Relaxed structures from a DFT study of a Ga dangling bond (backed by three N) near the interface of SiO2 on the polar faces of GaN

They can include metastable forms and reference structures, such as a clean host or a free molecule. Learned potentials proposed many of the starting structures, and made any amorphous part.

A reaction's end (Ga79H7N75O74Si33, net moment 1 μB), relaxed in HSE06:
268
Lattice="11.4786 0 0 -0.4415 11.4701 0 0.483 -0.349 25.1699" pbc="T T T"
N 2.305 8.851 0.439
N 8.457 7.212 0.508
N 4.592 11.115 0.612
N 9.379 4.189 0.7
N 6.247 4.883 0.749
N 3.225 5.735 0.715
N 0.119 6.484 0.718
N 5.411 8.012 0.691
N 10.707 9.566 0.825
N 7.715 10.354 0.848
N 1.886 0.46 0.852
N 10.308 1.193 0.908
N 7.192 1.927 0.903
N 1.007 3.471 0.851
N 4.108 2.723 0.971
Ga 4.072 9.348 1.222
Ga 8.011 5.439 1.265
Ga 1.881 7.063 1.265
Ga 10.252 7.738 1.255
Ga 7.195 8.549 1.33
Ga 1.026 10.087 1.317
Ga 6.756 0.115 1.392
Ga 3.716 0.884 1.355
Ga 8.971 2.437 1.435
Ga 2.761 3.997 1.435
Ga 11.12 4.742 1.363
Ga 4.996 6.204 1.374
Ga 0.559 1.705 1.498
Ga 5.877 3.188 1.53
Ga 9.45 10.891 1.49
N 1.893 7.039 3.245
N 10.242 7.77 3.24
N 4.086 9.31 3.219
N 6.746 0.116 3.348
N 3.674 0.884 3.33
N 11.137 4.721 3.318
N 8.049 5.494 3.254
N 4.979 6.253 3.313
N 7.181 8.532 3.282
N 1.015 10.06 3.276
N 0.575 1.673 3.415
N 8.941 2.435 3.384
N 5.863 3.189 3.442
N 2.761 3.974 3.366
N 9.407 10.84 3.409
Ga 3.21 5.765 3.947
Ga 0.113 6.521 3.898
Ga 8.498 7.257 3.937
Ga 5.407 8.043 3.929
Ga 2.344 8.806 3.927
Ga 10.73 9.535 3.939
Ga 1.904 0.368 3.953
Ga 10.276 1.164 4.013
Ga 7.184 1.895 4.012
Ga 4.077 2.674 3.998
Ga 0.992 3.471 3.989
Ga 9.363 4.236 3.958
Ga 6.307 4.995 3.983
Ga 7.628 10.31 3.976
Ga 4.538 11.071 3.956
N 1.885 0.36 5.899
N 7.167 1.9 5.947
N 4.071 2.679 5.946
N 0.988 3.453 5.918
N 9.353 4.231 5.906
N 6.291 4.994 5.931
N 3.222 5.747 5.893
N 0.118 6.516 5.87
N 8.492 7.265 5.898
N 5.415 8.034 5.903
N 2.347 8.805 5.887
N 10.726 9.544 5.888
N 7.623 10.31 5.931
N 4.539 11.071 5.915
N 10.269 1.148 5.951
Ga 3.642 0.871 6.535
Ga 0.578 1.652 6.532
Ga 8.935 2.435 6.538
Ga 5.854 3.203 6.55
Ga 2.744 3.978 6.545
Ga 11.13 4.724 6.507
Ga 1.9 7.017 6.502
Ga 10.256 7.779 6.53
Ga 1 10.055 6.545
Ga 9.402 10.811 6.548
Ga 6.741 0.114 6.575
Ga 8.041 5.498 6.59
Ga 4.969 6.258 6.583
Ga 7.177 8.534 6.576
Ga 4.105 9.3 6.575
N 11.114 4.708 8.443
N 1.926 7.005 8.437
N 6.741 0.118 8.532
N 3.628 0.87 8.475
N 0.589 1.64 8.468
N 8.924 2.431 8.466
N 5.846 3.211 8.495
N 2.714 3.979 8.491
N 10.243 7.776 8.484
N 7.182 8.54 8.544
N 0.994 10.039 8.501
N 9.419 10.8 8.5
N 8.016 5.494 8.553
N 4.965 6.251 8.56
N 4.119 9.301 8.552
Ga 10.278 1.158 9.042
Ga 4.056 2.681 9.024
Ga 0.143 6.504 8.983
Ga 7.167 1.926 9.126
Ga 0.937 3.43 9.107
Ga 9.354 4.204 9.119
Ga 2.323 8.77 9.116
Ga 1.875 0.348 9.163
Ga 6.256 4.965 9.245
Ga 3.198 5.731 9.197
Ga 8.495 7.266 9.204
Ga 5.446 8.011 9.218
Ga 10.73 9.523 9.192
Ga 7.659 10.329 9.176
Ga 4.518 11.124 9.151
N 10.287 1.188 10.924
N 4.02 2.699 10.912
N 0.206 6.514 10.854
N 1.873 0.295 11.115
N 7.147 1.941 11.065
N 0.848 3.429 11.086
N 9.339 4.198 11.06
N 2.372 8.754 11.059
N 7.725 10.37 11.123
N 3.201 5.658 11.191
N 8.488 7.259 11.187
N 5.46 8.033 11.246
N 10.764 9.461 11.23
N 4.481 11.162 11.151
N 6.214 4.944 11.258
Ga 4.106 9.338 11.474
Ga 2.647 3.831 11.573
Ga 11.083 4.837 11.552
Ga 6.764 0.163 11.702
Ga 8.947 2.391 11.659
Ga 5.744 3.097 11.712
Ga 10.33 7.59 11.661
Ga 9.544 10.912 11.677
Ga 3.577 1.046 11.769
Ga 0.538 1.547 11.78
Ga 8.015 5.436 11.786
Ga 1.871 6.986 11.805
Ga 7.257 8.625 11.895
Ga 1.079 9.991 11.851
Ga 4.914 6.239 11.984
O 2.236 2.159 12.94
O 10.633 6.053 13.043
O 10.951 0.275 13.208
O 5.013 2.19 13.224
O 8.992 2.016 13.436
O 6.662 -0.101 13.456
H 1.283 4.364 13.515
H 1.485 5.089 13.516
O 8.216 5.288 13.58
O 1.535 9.79 13.604
O 7.381 8.985 13.687
O 4.793 6.335 13.816
H 2.405 2.237 13.891
Si 9.846 0.933 14.258
Si 9.635 5.587 14.251
Si 7.074 10.407 14.41
Si 5.024 2.509 14.812
O 8.493 11.16 14.784
O 3.169 8.083 14.868
Si 2.399 9.51 14.916
O 6.088 3.722 14.965
O 10.224 4.287 14.994
O 3.55 10.661 14.984
Si 3.943 6.691 15.14
O 3.512 2.999 15.237
O 9.645 6.842 15.278
O 2.8 5.527 15.357
O 10.625 1.699 15.46
O 5.392 1.257 15.75
O 6.105 10.301 15.721
O 1.029 3.491 15.794
Si 10.92 3.21 15.97
Si 2.528 4.062 15.985
Si 4.738 11.13 15.986
O 7.394 5.895 16.071
Si 6.819 4.373 16.24
O 1.526 9.556 16.263
Si 8.559 6.983 16.452
O 4.784 6.8 16.563
O 7.944 3.343 16.748
O 8.225 8.558 16.664
O 10.523 9.909 16.873
O 5.679 4.492 17.387
O 10.376 3.344 17.505
O 2.763 4.129 17.549
Si 0.52 9.605 17.498
Si 9.045 9.688 17.502
O 4.252 10.855 17.502
O 8.142 11.013 17.707
Si 5.303 5.989 17.898
O 9.152 6.506 17.878
Si 8.849 3.232 18.092
O 0.547 8.183 18.296
O 0.962 10.804 18.514
O 6.64 6.498 18.709
O 8.578 1.854 18.871
Si 4.905 -0.154 19.037
Si 8.038 0.341 19.023
Si 2.805 4.897 18.957
O 4.106 5.87 18.972
O 9.39 9.219 19.018
O 8.395 4.41 19.118
Si 8.17 6.018 19.075
O 6.451 0.277 19.173
O 1.497 5.819 19.183
O 4.037 1.192 19.298
Si 1.016 7.314 19.585
Si 1.231 -0.122 20.038
O 2.933 3.684 19.991
O 4.044 10.066 20.007
O 2.289 8.064 20.23
O 1.678 1.418 20.258
Si 3.154 2.119 20.3
Si 9.468 10.127 20.363
O 8.187 11.102 20.361
O 10.729 11.128 20.448
O 8.63 6.669 20.466
O 11.262 7.138 20.643
Si 2.889 9.39 20.939
O 1.702 10.481 21.043
Si 9.81 7.389 21.307
O 9.548 8.979 21.481
O 3.964 2.197 21.689
O 5.359 0.047 22.351
O 3.252 8.935 22.461
Si 4.834 1.478 22.822
O 9.677 6.774 22.824
O 5.732 8.958 23.418
O 4.941 4.498 23.494
O 11.063 4.6 23.544
O 1.149 7.637 23.509
O 6.037 2.248 23.591
O 9.794 2.237 23.615
O 8.371 4.419 23.636
O 2.343 5.037 23.561
O 1.123 1.174 23.741
O 6.982 6.569 23.655
O 7.789 -0.247 23.819
O 4.277 6.919 23.809
O 8.32 8.64 23.822
Si 2.309 8.694 23.78
Ga 5.605 10.696 23.791
O 9.907 10.655 23.841
Ga 0.779 5.892 23.93
Si 8.535 7.057 23.938
O 1.66 10.191 23.876
O 3.7 1.028 23.958
Si 9.798 3.773 24.047
Ga 6.612 4.01 23.97
Ga 10.856 0.894 24.107
Si 3.788 5.386 24.09
Si 5.742 7.557 24.092
Si 2.316 0.269 24.265
Si 8.444 10.168 24.253
H 7.641 1.543 25.049
H 1.5 3.067 25
H 11.135 9.338 24.981
H 4.678 2.393 25.128
